Relaxed structures from a DFT study of these cases:
- HfI4 adsorbed on a full inhibitor layer of ethanol (bound by EtOH → C2H5O* + ½ H2; 5.7 per nm²) on bare Ru(0001)
- the reaction [C2H5O]* + HfI4 → I* + [C2H5O]HfI3 at a full inhibitor layer of ethanol (bound by EtOH → C2H5O* + ½ H2; 5.7 per nm²) on bare Ru(0001)
- the reaction HfI4 → HfI3* + I* at a full inhibitor layer of ethanol (bound by EtOH → C2H5O* + ½ H2; 5.7 per nm²) on bare Ru(0001)
- HfI4 adsorbed on a full inhibitor layer of ethanol (bound by EtOH → C2H5O* + ½ H2; 5.7 per nm²), less one molecule per cell, on bare Ru(0001)
- the reaction HfI4 → HfI3* + I* at a full inhibitor layer of ethanol (bound by EtOH → C2H5O* + ½ H2; 5.7 per nm²), less one molecule per cell, on bare Ru(0001)
- the reaction HfI4 → HfI4* (between the inhibitors) at a full inhibitor layer of ethanol (bound by EtOH → C2H5O* + ½ H2; 5.7 per nm²), less one molecule per cell, on bare Ru(0001)
- the reaction [C2H5O]* + HfI4 → I* + [C2H5O]HfI3 at a full inhibitor layer of ethanol (bound by EtOH → C2H5O* + ½ H2; 5.7 per nm²), less one molecule per cell, on bare Ru(0001)

They can include metastable forms and reference structures, such as a clean host or a free molecule. Learned potentials proposed many of the starting structures, and made any amorphous part.

A slab (C18H45HfI4O9Ru100), relaxed in r2SCAN+rVV10 with the first 50 atoms held:
177
Lattice="13.485 0 0 -6.7425 11.6784 0 0 0 30" pbc="T T F"
Ru 0 1.557 6
Ru 2.697 1.557 6
Ru 5.394 1.557 6
Ru 8.091 1.557 6
Ru 10.788 1.557 6
Ru -1.349 3.893 6
Ru 1.348 3.893 6
Ru 4.045 3.893 6
Ru 6.742 3.893 6
Ru 9.439 3.893 6
Ru -2.697 6.229 6
Ru 0 6.229 6
Ru 2.697 6.229 6
Ru 5.394 6.229 6
Ru 8.091 6.229 6
Ru -4.046 8.564 6
Ru -1.349 8.564 6
Ru 1.348 8.564 6
Ru 4.045 8.564 6
Ru 6.742 8.564 6
Ru -5.394 10.9 6
Ru -2.697 10.9 6
Ru 0 10.9 6
Ru 2.697 10.9 6
Ru 5.394 10.9 6
Ru 1.348 0.779 8.126
Ru 4.045 0.779 8.126
Ru 6.742 0.779 8.126
Ru 9.439 0.779 8.126
Ru 12.136 0.779 8.126
Ru 0 3.114 8.126
Ru 2.697 3.114 8.126
Ru 5.394 3.114 8.126
Ru 8.091 3.114 8.126
Ru 10.788 3.114 8.126
Ru -1.349 5.45 8.126
Ru 1.348 5.45 8.126
Ru 4.045 5.45 8.126
Ru 6.742 5.45 8.126
Ru 9.439 5.45 8.126
Ru -2.697 7.786 8.126
Ru 0 7.786 8.126
Ru 2.697 7.786 8.126
Ru 5.394 7.786 8.126
Ru 8.091 7.786 8.126
Ru -4.046 10.121 8.126
Ru -1.349 10.121 8.126
Ru 1.348 10.121 8.126
Ru 4.045 10.121 8.126
Ru 6.742 10.121 8.126
Ru 0.017 1.548 10.246
Ru 2.68 1.548 10.246
Ru -1.351 3.906 10.246
Ru 4.055 3.903 10.244
Ru 0.004 6.226 10.222
Ru 8.105 6.238 10.245
Ru -4.052 8.55 10.24
Ru -1.335 8.566 10.246
Ru 6.744 8.561 10.221
Ru -0.009 10.898 10.246
Ru 2.71 10.891 10.243
Ru 10.777 1.549 10.251
Ru 5.401 1.556 10.254
Ru 8.09 1.571 10.259
Ru 1.355 3.898 10.275
Ru 6.744 3.878 10.255
Ru 9.439 3.888 10.251
Ru -2.692 6.216 10.272
Ru 2.702 6.217 10.27
Ru 5.388 6.22 10.275
Ru 1.344 8.565 10.268
Ru 4.049 8.57 10.266
Ru -5.398 10.915 10.283
Ru -2.692 10.907 10.251
Ru 5.389 10.895 10.282
Ru 4.049 0.823 12.299
Ru 6.777 0.753 12.307
Ru 9.395 0.762 12.307
Ru 12.125 0.813 12.293
Ru -0.032 3.094 12.283
Ru 2.75 3.115 12.295
Ru 5.355 3.099 12.313
Ru 10.835 3.088 12.301
Ru 8.109 3.161 12.328
Ru 6.76 5.418 12.294
Ru 9.419 5.424 12.299
Ru -1.326 5.471 12.311
Ru 1.34 5.457 12.32
Ru 4.04 5.469 12.303
Ru -2.723 7.814 12.283
Ru 0.012 7.755 12.304
Ru 2.729 7.767 12.304
Ru 5.409 7.768 12.304
Ru 8.05 7.796 12.299
Ru -4.002 10.106 12.284
Ru -1.387 10.081 12.313
Ru 1.31 10.147 12.285
Ru 6.739 10.078 12.296
Ru 1.343 0.761 12.383
Ru 4.013 10.107 12.376
O -1.333 2.382 13.844
O 0.005 6.264 13.846
O 6.721 8.499 13.846
O 4.028 2.376 13.872
O 8.26 4.651 13.926
O -2.692 9.298 13.855
O 1.325 11.67 13.861
O 1.389 0.853 14.365
H 3.182 7.991 14.41
O 3.905 9.946 14.386
H 1.968 9.267 14.676
C 3.022 9.013 14.897
H -5.24 10.556 14.933
H 6.618 11.228 14.908
H -3.125 5.992 15
H 4.13 4.734 15.061
H 6.666 6.228 15.196
C -5.818 11.471 15.155
H 6.388 1.426 15.334
C -1.322 2.499 15.262
C 3.886 2.612 15.275
H 9.421 3.738 15.35
C 8.747 4.598 15.266
H 2.171 5.693 15.264
C 0.135 6.338 15.269
H 5.049 6.915 15.288
C 6.622 8.378 15.267
C -2.597 9.336 15.272
H -1.446 11.136 15.296
C 1.243 11.676 15.282
H 7.994 2.135 15.436
H 5.621 3.872 15.444
H -3.188 11.392 15.357
H 10.184 1.719 15.488
H 2.816 2.605 15.502
H -1.584 3.536 15.514
H 1.002 4.376 15.452
H 8.852 6.739 15.531
H 0.369 7.377 15.529
H 11.445 0.492 15.589
H -0.296 2.311 15.591
C 9.487 5.86 15.649
C 6.074 7.025 15.649
H -1.768 8.684 15.573
H 5.968 9.184 15.613
H 0.632 10.818 15.591
C 4.549 3.914 15.653
C 1.226 5.408 15.734
H -0.834 6.085 15.716
H 7.623 8.535 15.686
H -3.524 8.923 15.689
C -2.378 10.759 15.722
H 2.254 11.527 15.67
C 7.384 1.293 15.763
H 4.346 1.775 15.81
C 11.189 1.518 15.866
H 7.893 4.427 15.934
C 3.17 8.83 16.401
C 1.043 0.109 16.639
H 4.395 4.135 16.713
H 9.82 5.802 16.691
H 6.082 6.9 16.736
H 4.181 8.536 16.675
H 1.351 5.455 16.819
H 2.479 8.062 16.759
H -2.329 10.829 16.812
H 2.068 0.38 16.897
H 0.392 0.936 16.929
H 7.311 1.31 16.855
H 2.935 9.767 16.913
H 11.176 1.601 16.957
H -5.985 10.913 17.231
I -0.467 8.514 18.538
I -1.097 4.21 18.795
I 2.858 5.923 19.625
Hf 0.222 6.286 19.838
I -0.429 6.534 22.406

A slab (C18H45HfI4O9Ru100), relaxed in r2SCAN+rVV10 with the first 50 atoms held:
177
Lattice="13.485 0 0 -6.7425 11.6784 0 0 0 30" pbc="T T F"
Ru 0 1.557 6
Ru 2.697 1.557 6
Ru 5.394 1.557 6
Ru 8.091 1.557 6
Ru 10.788 1.557 6
Ru -1.349 3.893 6
Ru 1.348 3.893 6
Ru 4.045 3.893 6
Ru 6.742 3.893 6
Ru 9.439 3.893 6
Ru -2.697 6.229 6
Ru 0 6.229 6
Ru 2.697 6.229 6
Ru 5.394 6.229 6
Ru 8.091 6.229 6
Ru -4.046 8.564 6
Ru -1.349 8.564 6
Ru 1.348 8.564 6
Ru 4.045 8.564 6
Ru 6.742 8.564 6
Ru -5.394 10.9 6
Ru -2.697 10.9 6
Ru 0 10.9 6
Ru 2.697 10.9 6
Ru 5.394 10.9 6
Ru 1.348 0.779 8.126
Ru 4.045 0.779 8.126
Ru 6.742 0.779 8.126
Ru 9.439 0.779 8.126
Ru 12.136 0.779 8.126
Ru 0 3.114 8.126
Ru 2.697 3.114 8.126
Ru 5.394 3.114 8.126
Ru 8.091 3.114 8.126
Ru 10.788 3.114 8.126
Ru -1.349 5.45 8.126
Ru 1.348 5.45 8.126
Ru 4.045 5.45 8.126
Ru 6.742 5.45 8.126
Ru 9.439 5.45 8.126
Ru -2.697 7.786 8.126
Ru 0 7.786 8.126
Ru 2.697 7.786 8.126
Ru 5.394 7.786 8.126
Ru 8.091 7.786 8.126
Ru -4.046 10.121 8.126
Ru -1.349 10.121 8.126
Ru 1.348 10.121 8.126
Ru 4.045 10.121 8.126
Ru 6.742 10.121 8.126
Ru 0.017 1.548 10.247
Ru 2.679 1.547 10.245
Ru -1.351 3.907 10.247
Ru 4.054 3.904 10.243
Ru 9.44 3.887 10.25
Ru 0.005 6.226 10.223
Ru 8.104 6.239 10.243
Ru -4.052 8.55 10.24
Ru -1.334 8.566 10.246
Ru 6.744 8.56 10.22
Ru -0.009 10.898 10.247
Ru 2.71 10.892 10.242
Ru 5.401 1.555 10.253
Ru 8.09 1.57 10.257
Ru 10.778 1.55 10.251
Ru 1.354 3.899 10.277
Ru 6.742 3.877 10.253
Ru -2.691 6.216 10.272
Ru 2.701 6.217 10.272
Ru 5.387 6.221 10.274
Ru 1.344 8.564 10.268
Ru 4.05 8.57 10.266
Ru -5.398 10.916 10.282
Ru -2.691 10.907 10.251
Ru 5.389 10.895 10.282
Ru 4.048 0.822 12.298
Ru 6.777 0.753 12.307
Ru 9.395 0.762 12.306
Ru 12.124 0.814 12.294
Ru -0.034 3.095 12.285
Ru 2.749 3.115 12.294
Ru 5.354 3.097 12.311
Ru 10.836 3.089 12.301
Ru 8.106 3.159 12.323
Ru 6.761 5.416 12.293
Ru 9.419 5.423 12.296
Ru -1.325 5.473 12.314
Ru 1.344 5.456 12.326
Ru 4.039 5.47 12.304
Ru -2.724 7.815 12.283
Ru 0.013 7.756 12.306
Ru 2.729 7.769 12.304
Ru 5.409 7.767 12.303
Ru 8.051 7.795 12.299
Ru -4 10.105 12.283
Ru -1.384 10.081 12.316
Ru 1.31 10.146 12.285
Ru 6.74 10.077 12.295
Ru 1.343 0.761 12.384
Ru 4.014 10.109 12.374
O -1.337 2.389 13.847
O 6.72 8.499 13.847
O 4.025 2.373 13.871
O 8.23 4.643 13.908
O 0.006 6.272 13.853
O -2.697 9.297 13.854
O 1.327 11.671 13.86
O 1.384 0.851 14.365
H 3.213 8.005 14.428
O 3.913 9.968 14.383
H 1.986 9.267 14.693
C 3.043 9.026 14.908
H -5.28 10.552 14.93
H 6.588 11.248 14.893
H -3.156 5.978 14.996
H 4.053 4.737 15.066
C -5.847 11.474 15.15
H 6.639 6.235 15.193
C 7.979 0 15.28
H 6.366 1.408 15.31
C -1.319 2.526 15.263
C 3.876 2.609 15.273
C 8.693 4.612 15.256
C 0.079 6.394 15.279
H 5.03 6.935 15.308
C 6.618 8.384 15.267
C -2.681 9.324 15.275
H -3.191 11.402 15.325
H 7.961 2.137 15.445
H 9.362 3.751 15.368
H 5.576 3.915 15.417
H 2.129 5.795 15.423
H 8.811 6.759 15.439
H -1.458 11.073 15.422
H 10.181 1.768 15.525
H 2.806 2.576 15.498
H -1.572 3.568 15.502
H 0.284 7.445 15.514
H 11.431 0.53 15.621
H -0.292 2.333 15.588
C 4.507 3.927 15.646
H 0.978 4.458 15.553
C 9.431 5.879 15.616
H -1.896 8.64 15.622
H -3.646 8.942 15.63
H 5.972 9.198 15.609
H 0.635 10.812 15.585
H -0.905 6.138 15.69
C 6.06 7.037 15.655
H 7.619 8.533 15.689
H 2.247 11.543 15.675
C 7.356 1.286 15.757
H 4.355 1.784 15.81
C 1.16 5.499 15.832
C -2.441 10.733 15.754
C 11.189 1.562 15.89
H 7.829 4.458 15.915
C 3.207 8.863 16.412
C 1.006 0.104 16.636
H 4.369 4.139 16.71
H 9.719 5.858 16.669
H 6.083 6.91 16.742
H 4.233 8.62 16.682
H 7.262 1.296 16.847
H 2.555 8.067 16.78
H -2.488 10.79 16.845
H 2.037 0.335 16.91
H 0.38 0.951 16.92
H 1.198 5.573 16.923
H 2.935 9.793 16.917
H 11.192 1.659 16.98
H -6.061 10.916 17.219
I -0.082 8.956 18.499
I -1.625 4.89 18.802
I -4.362 8.327 18.812
Hf -1.973 7.422 19.587
I -1.8 7.552 22.24

A slab (C18H45O9Ru100), relaxed in r2SCAN+rVV10 with the first 50 atoms held:
172
Lattice="13.485 0 0 -6.7425 11.6784 0 0 0 25" pbc="T T F"
Ru 0 1.557 6
Ru 2.697 1.557 6
Ru 5.394 1.557 6
Ru 8.091 1.557 6
Ru 10.788 1.557 6
Ru -1.349 3.893 6
Ru 1.348 3.893 6
Ru 4.045 3.893 6
Ru 6.742 3.893 6
Ru 9.439 3.893 6
Ru -2.697 6.229 6
Ru 0 6.229 6
Ru 2.697 6.229 6
Ru 5.394 6.229 6
Ru 8.091 6.229 6
Ru -4.046 8.564 6
Ru -1.349 8.564 6
Ru 1.348 8.564 6
Ru 4.045 8.564 6
Ru 6.742 8.564 6
Ru -5.394 10.9 6
Ru -2.697 10.9 6
Ru 0 10.9 6
Ru 2.697 10.9 6
Ru 5.394 10.9 6
Ru 1.348 0.779 8.126
Ru 4.045 0.779 8.126
Ru 6.742 0.779 8.126
Ru 9.439 0.779 8.126
Ru 12.136 0.779 8.126
Ru 0 3.114 8.126
Ru 2.697 3.114 8.126
Ru 5.394 3.114 8.126
Ru 8.091 3.114 8.126
Ru 10.788 3.114 8.126
Ru -1.349 5.45 8.126
Ru 1.348 5.45 8.126
Ru 4.045 5.45 8.126
Ru 6.742 5.45 8.126
Ru 9.439 5.45 8.126
Ru -2.697 7.786 8.126
Ru 0 7.786 8.126
Ru 2.697 7.786 8.126
Ru 5.394 7.786 8.126
Ru 8.091 7.786 8.126
Ru -4.046 10.121 8.126
Ru -1.349 10.121 8.126
Ru 1.348 10.121 8.126
Ru 4.045 10.121 8.126
Ru 6.742 10.121 8.126
Ru 0.017 1.547 10.246
Ru 2.68 1.547 10.245
Ru -1.351 3.906 10.247
Ru 4.054 3.903 10.243
Ru 0.005 6.226 10.223
Ru 8.105 6.239 10.244
Ru -4.051 8.549 10.241
Ru -1.333 8.566 10.247
Ru 6.744 8.56 10.219
Ru -0.009 10.898 10.246
Ru 2.71 10.891 10.242
Ru 10.777 1.55 10.251
Ru 5.401 1.555 10.254
Ru 8.09 1.571 10.259
Ru 1.354 3.898 10.277
Ru 6.743 3.877 10.254
Ru 9.44 3.887 10.252
Ru -2.691 6.216 10.274
Ru 2.701 6.216 10.273
Ru 5.387 6.22 10.274
Ru 1.344 8.564 10.268
Ru 4.049 8.569 10.266
Ru -5.398 10.915 10.283
Ru -2.692 10.908 10.251
Ru 5.388 10.895 10.282
Ru 4.049 0.822 12.298
Ru 6.777 0.753 12.307
Ru 9.395 0.763 12.307
Ru 12.124 0.814 12.293
Ru -0.032 3.092 12.284
Ru 2.75 3.114 12.295
Ru 5.355 3.098 12.312
Ru 10.836 3.088 12.303
Ru 8.107 3.162 12.327
Ru 6.761 5.418 12.293
Ru 9.418 5.424 12.299
Ru -1.323 5.473 12.315
Ru 1.343 5.456 12.326
Ru 4.039 5.468 12.304
Ru -2.723 7.814 12.285
Ru 0.013 7.753 12.307
Ru 2.728 7.766 12.305
Ru 5.41 7.768 12.303
Ru 8.051 7.796 12.299
Ru -4.002 10.106 12.284
Ru -1.388 10.08 12.315
Ru 1.308 10.148 12.284
Ru 6.737 10.077 12.295
Ru 1.343 0.761 12.383
Ru 4.012 10.107 12.375
O -1.332 2.38 13.847
O 6.717 8.499 13.848
O 4.026 2.376 13.873
O 8.248 4.653 13.924
O 0.004 6.264 13.861
O -2.688 9.299 13.86
O 1.325 11.673 13.861
O 1.387 0.845 14.368
H 3.155 7.991 14.405
O 3.895 9.942 14.388
H 1.95 9.277 14.66
C 3 9.015 14.89
H -5.232 10.543 14.909
H 6.623 11.206 14.894
H -3.162 6.011 14.999
H 4.07 4.745 15.053
C -5.814 11.451 15.144
H 6.653 6.232 15.199
C 7.979 0.008 15.281
H 6.384 1.438 15.311
C -1.309 2.487 15.265
C 3.875 2.619 15.273
H 9.41 3.745 15.348
C 8.729 4.599 15.265
C 0.059 6.339 15.289
H 5.035 6.916 15.276
C 6.605 8.382 15.266
C -2.589 9.35 15.276
H -1.446 11.152 15.259
H 7.989 2.145 15.427
H 5.584 3.915 15.421
H -3.186 11.406 15.359
H 10.189 1.729 15.499
H 2.804 2.595 15.495
H -1.557 3.526 15.526
H 0.952 4.394 15.499
H 2.107 5.731 15.45
H 8.812 6.739 15.543
H 11.436 0.488 15.592
H -0.284 2.282 15.583
C 4.513 3.935 15.642
C 6.056 7.029 15.647
H 0.267 7.381 15.563
H -1.758 8.702 15.58
H 5.944 9.186 15.604
H 0.624 10.83 15.591
C 9.456 5.867 15.654
H -0.93 6.076 15.679
H 7.6 8.543 15.696
H -3.515 8.941 15.699
C -2.366 10.776 15.711
H 2.246 11.54 15.675
C 7.374 1.306 15.752
H 4.348 1.795 15.816
C 1.129 5.421 15.827
C 11.193 1.517 15.872
H 7.874 4.418 15.929
C 3.135 8.83 16.396
C 1.045 0.069 16.632
H 4.369 4.155 16.703
H 9.793 5.805 16.693
H 6.056 6.904 16.734
H 2.427 8.076 16.749
H 4.139 8.516 16.674
H 7.289 1.326 16.842
H -2.291 10.852 16.799
H 2.067 0.349 16.892
H 0.383 0.882 16.935
H 1.146 5.45 16.92
H 2.919 9.773 16.904
H 11.187 1.6 16.963
H -5.971 10.86 17.211

A slab (C18H45HfI4O9Ru100), relaxed in r2SCAN+rVV10 with the first 50 atoms held:
177
Lattice="13.485 0 0 -6.7425 11.6784 0 0 0 30" pbc="T T F"
Ru 0 1.557 6
Ru 2.697 1.557 6
Ru 5.394 1.557 6
Ru 8.091 1.557 6
Ru 10.788 1.557 6
Ru -1.349 3.893 6
Ru 1.348 3.893 6
Ru 4.045 3.893 6
Ru 6.742 3.893 6
Ru 9.439 3.893 6
Ru -2.697 6.229 6
Ru 0 6.229 6
Ru 2.697 6.229 6
Ru 5.394 6.229 6
Ru 8.091 6.229 6
Ru -4.046 8.564 6
Ru -1.349 8.564 6
Ru 1.348 8.564 6
Ru 4.045 8.564 6
Ru 6.742 8.564 6
Ru -5.394 10.9 6
Ru -2.697 10.9 6
Ru 0 10.9 6
Ru 2.697 10.9 6
Ru 5.394 10.9 6
Ru 1.348 0.779 8.126
Ru 4.045 0.779 8.126
Ru 6.742 0.779 8.126
Ru 9.439 0.779 8.126
Ru 12.136 0.779 8.126
Ru 0 3.114 8.126
Ru 2.697 3.114 8.126
Ru 5.394 3.114 8.126
Ru 8.091 3.114 8.126
Ru 10.788 3.114 8.126
Ru -1.349 5.45 8.126
Ru 1.348 5.45 8.126
Ru 4.045 5.45 8.126
Ru 6.742 5.45 8.126
Ru 9.439 5.45 8.126
Ru -2.697 7.786 8.126
Ru 0 7.786 8.126
Ru 2.697 7.786 8.126
Ru 5.394 7.786 8.126
Ru 8.091 7.786 8.126
Ru -4.046 10.121 8.126
Ru -1.349 10.121 8.126
Ru 1.348 10.121 8.126
Ru 4.045 10.121 8.126
Ru 6.742 10.121 8.126
Ru 2.699 1.549 10.247
Ru 0.014 1.551 10.243
Ru 5.394 1.551 10.238
Ru -1.349 3.902 10.246
Ru 6.749 3.893 10.247
Ru 0.004 6.227 10.23
Ru 8.113 6.225 10.24
Ru -4.044 8.569 10.224
Ru 6.749 8.579 10.234
Ru -2.688 10.919 10.243
Ru 8.084 1.559 10.264
Ru 10.778 1.552 10.26
Ru 1.359 3.889 10.263
Ru 4.046 3.89 10.257
Ru 9.44 3.901 10.29
Ru -2.707 6.221 10.276
Ru 2.707 6.231 10.265
Ru 5.389 6.217 10.254
Ru -1.33 8.566 10.251
Ru 1.352 8.569 10.27
Ru 4.041 8.572 10.262
Ru -5.406 10.897 10.272
Ru 0.009 10.906 10.271
Ru 2.699 10.892 10.251
Ru 5.385 10.895 10.256
Ru 1.391 0.76 12.308
Ru 4.034 0.782 12.284
Ru 9.462 0.757 12.294
Ru 12.149 0.824 12.299
Ru -0.02 3.075 12.293
Ru 2.718 3.096 12.317
Ru 5.449 3.073 12.279
Ru 8.072 3.121 12.317
Ru 10.83 3.091 12.301
Ru 4.046 5.433 12.315
Ru -1.312 5.483 12.298
Ru 1.314 5.475 12.301
Ru 6.764 5.497 12.296
Ru -2.72 7.834 12.283
Ru 0.02 7.755 12.316
Ru 2.718 7.81 12.295
Ru 5.423 7.758 12.275
Ru 8.042 7.784 12.279
Ru -4.006 10.105 12.294
Ru -1.397 10.107 12.297
Ru 1.349 10.146 12.317
Ru 4.099 10.102 12.347
Ru 6.738 10.15 12.3
Ru 9.46 5.441 12.376
Ru 6.756 0.753 12.472
O 6.846 7.071 13.842
O -1.299 2.325 13.863
O 6.661 2.45 13.88
O -0.03 6.202 13.864
O -2.75 9.381 13.865
O 1.044 11.365 14.004
O 9.35 5.547 14.347
O 4.719 9.962 14.252
H 1.009 0.953 14.432
I 3.08 4.262 14.715
H 2.493 0.042 14.809
H -2.251 4.897 14.847
H 4.623 7.963 14.81
H 9.975 3.678 14.906
H 3.105 8.841 14.87
H -0.305 10.09 14.9
C 10.18 4.737 15.131
C 4.186 8.939 15.072
C 6.288 2.657 15.247
C 7.162 7.329 15.22
C 0.309 10.959 15.168
H 11.289 0.278 15.346
C 1.615 0.508 15.267
C 12.168 2.239 15.292
H 5.843 3.652 15.314
C 0.041 6.091 15.291
H 8.248 7.275 15.32
C -3.036 9.509 15.261
H 7.115 10.445 15.309
H 6.366 0.089 15.44
H 10.118 1.605 15.376
H 6.824 8.346 15.433
H -4.122 9.467 15.376
H 5.503 1.93 15.492
H 0.34 5.064 15.533
H 2.03 6.886 15.531
H 0.74 8.092 15.476
H -0.33 1.923 15.626
H -2.692 7.448 15.583
H -2.687 10.493 15.597
C 11.096 1.279 15.741
H -1.473 3.244 15.689
H -0.961 6.252 15.691
C 1.007 7.101 15.846
H 8.223 3.279 15.864
H 6.903 5.327 15.898
H 5.421 6.298 15.967
C -2.39 8.396 16.034
H -1.303 8.473 16.012
C -5.975 11.182 16.013
O 2.03 1.539 16.102
H 7.917 1.563 16.141
C 6.501 6.317 16.112
H 1.844 9.766 16.099
C 7.471 2.553 16.166
C 1.231 10.636 16.319
C 4.42 9.225 16.544
H 1.898 11.468 16.542
H 6.665 11.667 16.5
C 9.997 4.99 16.621
H 11.062 1.235 16.834
H 5.486 9.257 16.775
H 3.984 10.181 16.833
H -5.38 10.683 16.781
H 8.943 4.962 16.897
H -3.089 5.957 16.923
H 0.978 7.103 16.938
H -2.717 8.415 17.076
H 7.161 2.775 17.191
H 10.518 4.219 17.197
H 6.695 6.549 17.162
H 3.967 8.436 17.151
H 0.637 10.423 17.212
Hf 2.647 2.783 17.372
I 3.768 5.143 18.353
I 4.368 1.029 18.543
I 0.311 2.971 18.745

A slab (C18H45HfI4O9Ru100), relaxed in r2SCAN+rVV10 with the first 50 atoms held:
177
Lattice="13.485 0 0 -6.7425 11.6784 0 0 0 30" pbc="T T F"
Ru 0 1.557 6
Ru 2.697 1.557 6
Ru 5.394 1.557 6
Ru 8.091 1.557 6
Ru 10.788 1.557 6
Ru -1.349 3.893 6
Ru 1.348 3.893 6
Ru 4.045 3.893 6
Ru 6.742 3.893 6
Ru 9.439 3.893 6
Ru -2.697 6.229 6
Ru 0 6.229 6
Ru 2.697 6.229 6
Ru 5.394 6.229 6
Ru 8.091 6.229 6
Ru -4.046 8.564 6
Ru -1.349 8.564 6
Ru 1.348 8.564 6
Ru 4.045 8.564 6
Ru 6.742 8.564 6
Ru -5.394 10.9 6
Ru -2.697 10.9 6
Ru 0 10.9 6
Ru 2.697 10.9 6
Ru 5.394 10.9 6
Ru 1.348 0.779 8.126
Ru 4.045 0.779 8.126
Ru 6.742 0.779 8.126
Ru 9.439 0.779 8.126
Ru 12.136 0.779 8.126
Ru 0 3.114 8.126
Ru 2.697 3.114 8.126
Ru 5.394 3.114 8.126
Ru 8.091 3.114 8.126
Ru 10.788 3.114 8.126
Ru -1.349 5.45 8.126
Ru 1.348 5.45 8.126
Ru 4.045 5.45 8.126
Ru 6.742 5.45 8.126
Ru 9.439 5.45 8.126
Ru -2.697 7.786 8.126
Ru 0 7.786 8.126
Ru 2.697 7.786 8.126
Ru 5.394 7.786 8.126
Ru 8.091 7.786 8.126
Ru -4.046 10.121 8.126
Ru -1.349 10.121 8.126
Ru 1.348 10.121 8.126
Ru 4.045 10.121 8.126
Ru 6.742 10.121 8.126
Ru 2.683 1.547 10.248
Ru 10.796 1.562 10.245
Ru 9.438 3.887 10.244
Ru -0.003 6.23 10.226
Ru -4.052 8.549 10.235
Ru -1.337 8.56 10.239
Ru 6.74 8.561 10.237
Ru -2.695 10.909 10.23
Ru 2.683 10.887 10.249
Ru 0.022 1.557 10.261
Ru 5.404 1.555 10.25
Ru 8.082 1.565 10.258
Ru -1.348 3.888 10.257
Ru 1.356 3.891 10.281
Ru 4.053 3.897 10.259
Ru 6.741 3.891 10.251
Ru -2.701 6.218 10.267
Ru 2.688 6.216 10.253
Ru 5.394 6.232 10.266
Ru 8.095 6.232 10.258
Ru 4.048 8.546 10.251
Ru 1.349 8.58 10.278
Ru -5.406 10.917 10.277
Ru 0.007 10.892 10.267
Ru 5.406 10.894 10.263
Ru 4.056 0.832 12.282
Ru 6.754 0.768 12.312
Ru 9.453 0.772 12.265
Ru 12.141 0.781 12.292
Ru 0.004 3.098 12.3
Ru 2.741 3.115 12.308
Ru 5.38 3.114 12.319
Ru 8.082 3.126 12.319
Ru 10.79 3.127 12.302
Ru 1.318 5.447 12.301
Ru 6.74 5.407 12.282
Ru -1.311 5.478 12.29
Ru 4.039 5.493 12.321
Ru 9.434 5.451 12.316
Ru 0.005 7.731 12.294
Ru -2.743 7.814 12.29
Ru 2.738 7.754 12.292
Ru 8.074 7.778 12.295
Ru -3.981 10.109 12.256
Ru -1.399 10.105 12.279
Ru 4.026 10.137 12.287
Ru 6.742 10.077 12.303
Ru 1.35 0.757 12.394
Ru 5.406 7.778 12.42
Ru 1.302 10.131 12.372
O 4.129 2.287 13.851
O -0.223 6.327 13.908
O 3.947 6.976 13.892
O 6.855 8.494 13.885
O -2.719 9.402 13.891
H 7.186 0.606 14.25
O 1.62 0.774 14.373
O 1.06 10.268 14.367
I 10.771 0.012 14.499
I 9.47 3.873 14.564
H -0.357 4.03 14.557
H 0.348 2.408 14.763
H -0.787 11.077 14.78
C 0.29 11.299 14.85
H 6.723 6.068 15.009
H -1.773 7.08 15.015
H -6.118 10.767 15.018
H 2.04 4.172 15.079
C -3.224 9.911 15.131
H -3.125 11.002 15.096
C -0.823 6.565 15.187
H 8.371 6.673 15.235
H -4.294 9.693 15.161
C 0.79 0.137 15.307
H -0.207 0.595 15.314
C 4.327 2.127 15.255
C 0.093 3.336 15.283
C 3.703 6.914 15.299
C 6.869 8.204 15.287
H 2.46 8.676 15.299
H 4.969 1.253 15.402
H 5.95 3.528 15.413
H 2.906 6.178 15.449
H -1.061 5.598 15.644
C 7.335 6.797 15.557
H 0.306 8.344 15.6
H 3.35 1.905 15.689
H 4.347 4.237 15.668
H 5.865 8.383 15.673
H 4.607 6.528 15.782
H 7.537 8.919 15.778
H 4.11 8.976 15.819
C 4.964 3.356 15.855
C 1.339 3.936 15.886
C 3.296 8.254 15.859
C 0.094 7.378 16.062
H 1.04 6.86 16.211
H 8.439 0.335 16.334
O -0.883 3.06 16.269
C -2.539 9.337 16.346
H -1.462 9.488 16.294
C 0.666 11.661 16.28
H 1.105 4.851 16.434
H -2.742 8.271 16.46
H 1.823 3.235 16.567
H 7.271 6.571 16.625
C 1.343 0.223 16.721
H 6.754 0.763 16.675
H -4.38 11.523 16.791
H 5.08 3.232 16.935
H 2.995 8.142 16.905
H 0.576 10.773 16.911
H -0.366 7.538 17.041
H 1.344 1.257 17.075
H -2.91 9.842 17.242
H -6.034 11.324 17.4
Hf -1.503 3.097 18.035
I 10.405 5.314 18.339
I 10.837 0.691 18.637
H 1.082 5.802 18.778
H 2.036 3.495 19.003
O 0.002 3.375 19.111
C 1.222 3.836 19.651
C 1.214 5.346 19.761
H 2.156 5.699 20.184
H 0.398 5.678 20.404
H 1.355 3.37 20.632
